Relaxed surfaces of CsZr2Sc2N5 (R-3m)

Miller indices refer to the conventional cell with roughly a = 3.3 Å, c = 44.4 Å. A slab's termination, or an adsorbate's site, needn't be the most stable one. Unless it was free, the lattice is the bulk crystal's, which may come from another functional.

A (0001) slab (2 Cs, 10 N, 4 Sc and 4 Zr atoms), relaxed in r2SCAN with the first 10 atoms held:
20
Lattice="3.2841 0 0 0 5.6883 0 0 0 31.2521" pbc="T T F"
N 0 0 13.076
N 1.642 2.844 13.076
Sc 0 1.896 14.343
Sc 1.642 4.74 14.343
N 1.642 0.948 15.626
N 0 3.792 15.626
Sc 0 0 16.909
Sc 1.642 2.844 16.909
N 0 1.896 18.176
N 1.642 4.74 18.176
Cs 0 0.122 8.47
N 1.642 4.768 10.646
N 0 1.871 10.698
Zr 0 3.78 11.583
Zr 1.642 0.962 11.676
Zr 1.642 0.934 19.576
Zr 0 3.805 19.669
N 0 0.025 20.555
N 1.642 2.816 20.606
Cs 0 1.774 22.782

A (10-17) slab (8 Cs, 40 N, 16 Sc and 16 Zr atoms), relaxed in r2SCAN with the first 28 atoms held:
80
Lattice="6.5682 0 0 -1.6421 16.2855 0 0 0 26.7691" pbc="T T F"
Zr 1.642 0.44 11.444
Zr 4.926 0.44 11.444
N 0 2.144 11.722
N 3.284 2.144 11.722
Sc 1.642 3.687 12.071
Sc 4.926 3.687 12.071
N 0 5.245 12.414
N 3.284 5.245 12.414
Sc 1.642 6.803 12.757
Sc 4.926 6.803 12.757
N 0 8.347 13.107
N 3.284 8.347 13.107
Zr 1.642 10.05 13.385
Zr 4.926 10.05 13.385
N 1.642 0.328 13.57
N 4.926 0.328 13.57
Cs 1.642 13.968 13.713
Cs 4.926 13.968 13.713
N 0 11.321 13.856
N 3.284 11.321 13.856
Zr 0 1.599 14.041
Zr 3.284 1.599 14.041
N 1.642 3.303 14.319
N 4.926 3.303 14.319
Sc 0 4.846 14.669
Sc 3.284 4.846 14.669
N 1.642 6.404 15.012
N 4.926 6.404 15.012
Cs 1.703 13.569 6.086
Cs 4.854 10.483 7.156
N 0.043 14.827 8.02
N 3.253 14.698 8.167
Zr 1.612 7.858 8.359
N 3.119 8.996 8.63
N 0.15 9.06 8.648
Zr 4.925 15.733 8.772
Zr 1.655 15.805 8.84
N 1.644 1.24 9.303
N 4.925 1.224 9.265
Sc 0.009 2.581 9.628
Sc 3.275 2.601 9.634
Cs 0.098 12.435 9.905
N 1.642 4.206 9.998
N 4.922 4.203 9.997
Sc -0.062 5.643 10.327
Sc 3.345 5.653 10.324
N 1.627 7.198 10.397
N 4.925 7.147 10.696
Zr -0.048 8.905 10.734
Zr 3.316 8.916 10.719
Cs 3.348 12.745 10.663
N 1.646 15.492 10.922
N 4.927 15.482 10.893
N 4.92 10.144 11.243
N 1.643 10.086 11.312
Sc -0.008 7.988 15.257
Sc 3.294 7.987 15.255
N 4.925 9.401 15.615
N 1.645 9.565 15.766
Zr 0.092 11.294 15.994
Zr 3.215 11.284 15.993
N 0.006 1.562 16.216
N 3.273 1.558 16.219
N 1.657 12.553 16.282
Zr 1.641 2.896 16.443
Zr 4.925 2.858 16.444
Cs -0.049 15.365 16.634
N -0.012 4.419 16.804
N 3.295 4.419 16.803
N 4.927 12.471 16.803
Sc 4.927 5.972 17.079
Sc 1.643 6.054 17.103
Cs 3.211 15.112 17.198
N 0.026 7.448 17.439
N 3.262 7.448 17.44
Sc 4.929 8.866 17.663
Sc 1.648 9.089 17.797
N -0.158 10.385 18.187
N 3.461 10.386 18.196
Zr 4.941 11.631 18.605

A (10-17) slab (8 Cs, 40 N, 16 Sc and 16 Zr atoms), relaxed in r2SCAN with the first 34 atoms held:
80
Lattice="6.5682 0 0 -1.6421 16.2855 0 0 0 26.7691" pbc="T T F"
N 0 8.347 11.48
N 3.284 8.347 11.48
Zr 1.642 10.05 11.758
Zr 4.926 10.05 11.758
N 1.642 0.328 11.943
N 4.926 0.328 11.943
Cs 1.642 13.968 12.086
Cs 4.926 13.968 12.086
N 0 11.321 12.229
N 3.284 11.321 12.229
Zr 0 1.599 12.414
Zr 3.284 1.599 12.414
N 1.642 3.303 12.692
N 4.926 3.303 12.692
Sc 0 4.846 13.042
Sc 3.284 4.846 13.042
N 1.642 6.404 13.385
N 4.926 6.404 13.385
Sc 0 7.962 13.727
Sc 3.284 7.962 13.727
N 1.642 9.506 14.077
N 4.926 9.506 14.077
Zr 0 11.209 14.355
Zr 3.284 11.209 14.355
N 0 1.487 14.54
N 3.284 1.487 14.54
Cs 0 15.127 14.683
Cs 3.284 15.127 14.683
N 1.642 12.48 14.826
N 4.926 12.48 14.826
Zr 1.642 2.758 15.012
Zr 4.926 2.758 15.012
N 0 4.462 15.289
N 3.284 4.462 15.289
Cs 3.281 14.422 7.239
N 1.647 4.495 8.421
Sc 0.17 5.758 8.747
Sc 3.122 5.767 8.747
N 4.929 7.124 8.928
Cs -0.002 12.718 8.923
N 1.649 7.236 9.044
N 4.912 15.636 9.248
N 1.655 15.634 9.251
Zr -0.003 8.771 9.388
Zr 3.28 8.81 9.381
N 1.626 10.045 9.6
N 4.94 10.033 9.601
Zr 1.642 0.415 9.822
Zr 4.926 0.478 9.885
N -0.049 2.227 10.258
N 3.335 2.227 10.256
Sc 1.645 3.594 10.339
Sc 4.927 3.568 10.615
N -0.019 5.309 10.847
N 3.306 5.31 10.849
Sc 4.924 6.713 11.163
Sc 1.645 6.749 11.254
Sc 4.923 6.06 15.515
Sc 1.644 6.096 15.606
N 0.019 7.499 15.922
N 3.263 7.499 15.92
Sc 1.641 9.241 16.154
Sc 4.924 9.214 16.43
N 0.049 10.581 16.511
N 3.234 10.581 16.513
Zr 1.643 12.331 16.884
Zr 4.927 12.393 16.948
N 1.629 2.776 17.168
N 4.942 2.763 17.17
Zr 0.003 4.037 17.381
Zr 3.288 3.999 17.388
N 0.014 13.458 17.521
N 3.271 13.46 17.518
N 4.919 5.573 17.725
Cs 0.002 0.09 17.846
N 1.64 5.685 17.841
Sc 3.447 7.041 18.022
Sc -0.17 7.051 18.022
N 4.921 8.314 18.348
Cs 1.645 14.672 19.53

A (10-14) slab (4 Cs, 20 N, 8 Sc and 8 Zr atoms), relaxed in r2SCAN with the first 18 atoms held:
40
Lattice="3.2841 0 0 0 15.3479 0 0 0 29.5454" pbc="T T F"
Zr 1.642 10.84 12.408
Sc 0 5.494 12.793
N 0 12.013 13.088
N 1.642 6.971 13.395
Cs 1.642 14.645 13.395
N 0 1.93 13.702
Sc 0 8.449 13.996
Zr 1.642 3.102 14.381
N 1.642 9.911 14.602
N 0 4.735 14.943
Zr 0 11.543 15.164
Sc 1.642 6.196 15.549
N 1.642 12.716 15.844
Cs 0 0 16.151
N 0 7.674 16.151
N 1.642 2.632 16.458
Sc 1.642 9.151 16.752
Zr 0 3.805 17.137
N 0 1.053 8.125
Zr 1.642 2.009 8.801
Cs 0 14.18 9.499
N 0 3.623 9.663
Sc 1.642 4.865 10.241
N 1.642 1.273 10.835
N 0 6.433 10.856
Sc 1.642 7.748 11.384
Zr 0 2.383 11.572
N 0 9.343 11.914
N 1.642 4.075 12.258
N 0 10.571 17.288
N 1.642 5.302 17.631
Zr 1.642 12.262 17.974
Sc 0 6.898 18.161
N 1.642 8.212 18.69
N 0 13.373 18.711
Sc 0 9.78 19.305
N 1.642 11.023 19.882
Cs 1.642 0.465 20.046
Zr 0 12.636 20.745
N 1.642 13.592 21.42

A (1 0 -1 10) slab (5 Cs, 25 N, 10 Sc and 10 Zr atoms), relaxed in r2SCAN with the first 12 atoms held:
50
Lattice="3.2841 0 0 0 17.6368 0 0 0 27.0349" pbc="T T F"
N 1.642 5.867 11.65
N 0 12.589 12.987
Zr 1.642 13.916 13.265
N 0 15.642 13.289
Sc 1.642 17.22 13.408
N 0 1.174 13.517
Cs 1.642 9.993 13.517
Sc 1.642 2.766 13.627
N 0 4.344 13.746
Zr 1.642 6.07 13.77
N 0 7.396 14.048
N 1.642 14.118 15.385
Cs 1.642 7.83 6.762
N 0 9.905 7.845
Zr 1.642 11.099 8.389
N 0 12.837 8.618
Sc 1.642 14.3 8.81
N 0 15.907 8.923
Sc 1.642 17.395 9.036
N 0 1.332 9.09
Zr 1.642 2.961 9.183
N 0 4.267 9.244
N 1.642 11.065 10.479
Cs 0 8.264 10.575
Zr 0 12.376 10.862
N 1.642 14.155 10.947
Sc 0 15.699 11.089
N 1.642 17.332 11.199
Sc 0 1.243 11.293
N 1.642 2.835 11.31
Zr 0 4.628 11.331
Sc 0 1.106 15.742
Zr 0 15.358 15.703
N 1.642 17.15 15.725
N 1.642 2.653 15.836
Sc 0 4.286 15.946
N 1.642 5.831 16.088
Zr 0 7.609 16.173
Cs 0 11.721 16.46
N 1.642 8.921 16.556
N 0 15.718 17.791
N 0 1.017 17.945
Zr 1.642 17.024 17.852
Sc 1.642 2.591 17.999
N 0 4.078 18.112
Sc 1.642 5.686 18.225
N 0 7.149 18.417
Zr 1.642 8.886 18.646
N 0 10.08 19.19
Cs 1.642 12.156 20.272

A (11-23) slab (14 Cs, 70 N, 28 Sc and 28 Zr atoms), relaxed in r2SCAN with the first 50 atoms held:
140
Lattice="11.3765 0 0 -0.948 14.9624 0 0 0 27.805" pbc="T T F"
Zr 0.948 10.819 11.892
Zr 6.636 10.819 11.892
N 2.844 11.782 11.999
N 8.532 11.782 11.999
Cs 4.74 14.242 12.27
Cs 10.428 14.242 12.27
N 1.896 1.739 12.542
N 7.584 1.739 12.542
Zr 3.792 2.702 12.648
Zr 9.48 2.702 12.648
N 0 4.136 12.807
N 5.688 4.136 12.807
Sc 1.896 5.395 12.946
Sc 7.584 5.395 12.946
N 3.792 6.67 13.086
N 9.48 6.67 13.086
Sc 0 7.946 13.227
Sc 5.688 7.946 13.227
N 1.896 9.205 13.366
N 7.584 9.205 13.366
Zr 3.792 10.639 13.525
Zr 9.48 10.639 13.525
N 0 11.602 13.631
N 5.688 11.602 13.631
Cs 1.896 14.061 13.902
Cs 7.584 14.061 13.902
N 4.74 1.559 14.174
N 10.428 1.559 14.174
Zr 0.948 2.522 14.28
Zr 6.636 2.522 14.28
N 2.844 3.956 14.439
N 8.532 3.956 14.439
Sc 4.74 5.215 14.578
Sc 10.428 5.215 14.578
N 0.948 6.49 14.719
N 6.636 6.49 14.719
Sc 2.844 7.765 14.859
Sc 8.532 7.765 14.859
N 4.74 9.025 14.998
N 10.428 9.025 14.998
Zr 0.948 10.459 15.157
Zr 6.636 10.459 15.157
N 2.844 11.421 15.263
N 8.532 11.421 15.263
Cs 4.74 13.881 15.535
Cs 10.428 13.881 15.535
N 1.896 1.379 15.806
N 7.584 1.379 15.806
Zr 3.792 2.341 15.913
Zr 9.48 2.341 15.913
Cs 6.367 2.998 6.936
Cs 0.675 4.646 6.916
N 1.319 7.152 8.458
Sc 2.972 8.318 8.645
Sc 8.789 8.591 8.578
N 8.335 11.772 8.558
N 2.624 11.898 8.619
N 4.821 9.519 8.678
N 10.444 9.598 8.734
Zr 6.512 10.918 8.774
Zr 0.861 10.963 8.769
N 2.092 2.604 9.046
N 7.79 2.372 9.131
Zr 9.614 3.19 9.617
Zr 3.908 3.3 9.608
Cs 1.817 14.563 9.613
N 5.726 4.556 9.665
Cs 7.61 14.447 9.681
N -0.067 4.481 9.782
N 9.244 7.064 9.811
Sc 1.822 5.806 9.862
Sc 0.061 8.172 9.893
Sc 7.537 5.696 9.971
N 3.742 7.079 10.08
N 7.529 9.514 10.096
N 1.857 9.573 10.098
Zr 3.674 11.056 10.118
Sc 5.538 8.317 10.184
Zr 9.405 11.078 10.151
N 0.001 11.921 10.283
N 5.686 11.896 10.29
N 4.747 1.961 10.818
Zr 1.046 2.889 10.848
N 10.445 1.926 10.87
Zr 6.718 2.814 10.887
N 2.929 4.289 11.21
N 8.571 4.296 11.182
Sc 4.766 5.588 11.377
Sc 10.491 5.551 11.395
N 0.948 6.803 11.521
N 6.662 6.792 11.49
Sc 2.856 8.125 11.725
Sc 8.593 8.153 11.654
N 4.755 9.342 11.818
N 10.432 9.333 11.81
N -0.015 3.818 15.987
N 5.685 3.827 15.995
Sc 1.884 5.035 16.08
Sc 7.523 5.008 16.151
N 3.792 6.358 16.284
N 9.455 6.368 16.315
Sc -0.026 7.572 16.428
Sc 5.626 7.609 16.41
N 1.811 8.871 16.595
N 7.546 8.865 16.623
Zr 9.399 10.346 16.918
N 5.671 11.235 16.935
Zr 3.694 10.272 16.957
N -0.006 11.199 16.987
N 4.74 1.24 17.522
N 10.431 1.265 17.515
Sc 10.579 4.843 17.621
Zr 1.066 2.105 17.687
Zr 6.712 2.082 17.654
N 2.883 3.587 17.707
N 8.588 3.646 17.709
N 0.998 6.082 17.725
Sc 8.58 7.464 17.834
Sc 4.679 4.989 17.912
Sc 2.918 7.355 17.943
N 6.873 6.096 17.994
N 4.807 8.679 18.023
N 10.391 8.605 18.14
Cs 7.559 13.676 18.124
Zr 0.832 9.861 18.197
Zr 6.503 9.971 18.188
Cs 1.975 13.56 18.192
N 8.327 10.788 18.674
N 2.648 10.557 18.759
Zr 3.879 2.197 19.036
Zr 9.605 2.243 19.031
N -0.081 3.642 19.127
N 5.673 3.562 19.071
N 2.116 1.262 19.186
N 7.782 1.388 19.247
Sc 7.327 4.569 19.227
Sc 1.769 4.842 19.16
N 3.421 6.009 19.347
Cs 4.065 8.515 20.889
Cs 9.75 10.162 20.869

A (11-29) slab (14 Cs, 70 N, 28 Sc and 28 Zr atoms), relaxed in r2SCAN with the first 50 atoms held:
140
Lattice="11.3765 0 0 -0.948 15.6667 0 0 0 27.2938" pbc="T T F"
Sc 2.844 4.663 11.712
Sc 8.532 4.663 11.712
N 0 0.508 12.066
N 5.688 0.508 12.066
N 4.74 5.865 12.111
N 10.428 5.865 12.111
Cs 1.896 11.02 12.088
Cs 7.584 11.02 12.088
Sc 1.896 1.71 12.464
Sc 7.584 1.71 12.464
Zr 0.948 7.235 12.564
Zr 6.636 7.235 12.564
N 3.792 2.928 12.868
N 9.48 2.928 12.868
N 2.844 8.154 12.869
N 8.532 8.154 12.869
N 3.792 13.369 12.866
N 9.48 13.369 12.866
Zr 0 14.289 13.171
Zr 5.688 14.289 13.171
Sc 0 4.146 13.271
Sc 5.688 4.146 13.271
Cs 4.74 10.503 13.647
Cs 10.428 10.503 13.647
N 1.896 15.658 13.624
N 7.584 15.658 13.624
N 1.896 5.349 13.669
N 7.584 5.349 13.669
Sc 4.74 1.194 14.023
Sc 10.428 1.194 14.023
Zr 3.792 6.718 14.123
Zr 9.48 6.718 14.123
N 0.948 2.412 14.426
N 6.636 2.412 14.426
N 0 7.638 14.427
N 5.688 7.638 14.427
N 0.948 12.853 14.425
N 6.636 12.853 14.425
Zr 2.844 13.772 14.73
Zr 8.532 13.772 14.73
Sc 2.844 3.63 14.83
Sc 8.532 3.63 14.83
N 4.74 4.833 15.228
N 10.428 4.833 15.228
Cs 1.896 9.987 15.206
Cs 7.584 9.987 15.206
N 4.74 15.142 15.183
N 10.428 15.142 15.183
Sc 1.896 0.678 15.582
Sc 7.584 0.678 15.582
Cs 2.069 12.525 7.617
Cs 7.782 12.6 7.575
N 6.917 15.112 8.144
N 1.222 15.058 8.154
N 6.966 4.493 8.509
Zr 3.946 0.251 8.707
Zr 9.625 0.296 8.705
Sc 8.657 5.491 8.798
Sc 3.133 5.749 8.809
N 0.07 1.527 9.177
N 5.675 1.453 9.208
N 4.737 6.808 9.203
N 10.516 6.781 9.164
Sc 7.408 2.758 9.398
Sc 1.825 2.61 9.584
Zr 0.869 8.085 9.578
Zr 6.576 8.085 9.567
N 9.508 14.412 9.641
N 3.543 4.047 9.737
N 2.629 9.168 9.691
N 8.302 9.168 9.689
N 3.818 14.388 9.666
N 9.47 4.012 9.94
Cs 4.836 11.638 9.891
Cs 10.484 11.625 9.908
Zr 0.12 15.29 9.866
Zr 5.827 15.339 9.869
Sc 5.735 5.108 10.071
Sc -0.155 5.187 10.324
N 2.898 1.013 10.47
N 8.627 0.987 10.455
N 1.865 6.427 10.474
N 7.566 6.477 10.53
Sc 10.443 2.207 10.94
Zr 3.726 7.883 10.922
Zr 9.383 7.855 10.869
Sc 4.81 2.163 10.97
N 5.686 8.71 11.236
N 0.98 3.425 11.316
N 6.635 3.41 11.33
N -0.006 8.693 11.259
N 0.981 13.89 11.29
N 6.66 13.895 11.306
Zr 2.869 14.724 11.603
Zr 8.556 14.747 11.601
Zr 0.923 6.282 15.69
Zr 6.613 6.26 15.693
N 3.76 1.916 15.977
N 9.481 1.93 15.964
N 2.811 7.117 16.004
N 8.509 7.112 15.988
N 3.798 12.314 16.034
N 9.482 12.297 16.058
Sc -0.07 3.177 16.324
Sc 5.674 3.133 16.354
Zr 0.066 13.124 16.372
Zr 5.786 13.152 16.425
N 1.842 4.327 16.824
N 7.49 4.353 16.839
N 7.602 14.53 16.764
N 1.927 14.58 16.82
Sc 4.895 0.153 16.97
Sc 10.382 0.233 17.223
N 6.647 1.328 17.354
Zr 3.672 5.717 17.428
Zr 9.342 5.668 17.424
Cs 4.685 9.382 17.386
Cs 10.333 9.369 17.403
N 1.197 1.293 17.557
N -0.026 6.619 17.627
N 1.163 11.839 17.603
N 6.866 11.839 17.605
Sc 2.915 2.73 17.71
N 5.661 6.595 17.652
Zr 2.923 12.922 17.715
Zr 8.593 12.922 17.726
Sc 8.709 2.582 17.896
N 4.67 3.813 18.117
N 10.442 3.888 18.086
N 4.652 14.226 18.13
N 10.432 14.199 18.091
Sc 0.659 15.258 18.485
Sc 6.512 15.516 18.496
Zr 6.492 5.044 18.588
Zr 0.795 5.09 18.587
N 9.15 0.847 18.785
N 2.57 5.949 19.139
N 8.251 5.895 19.15
Cs 7.386 8.407 19.719
Cs 1.723 8.482 19.676
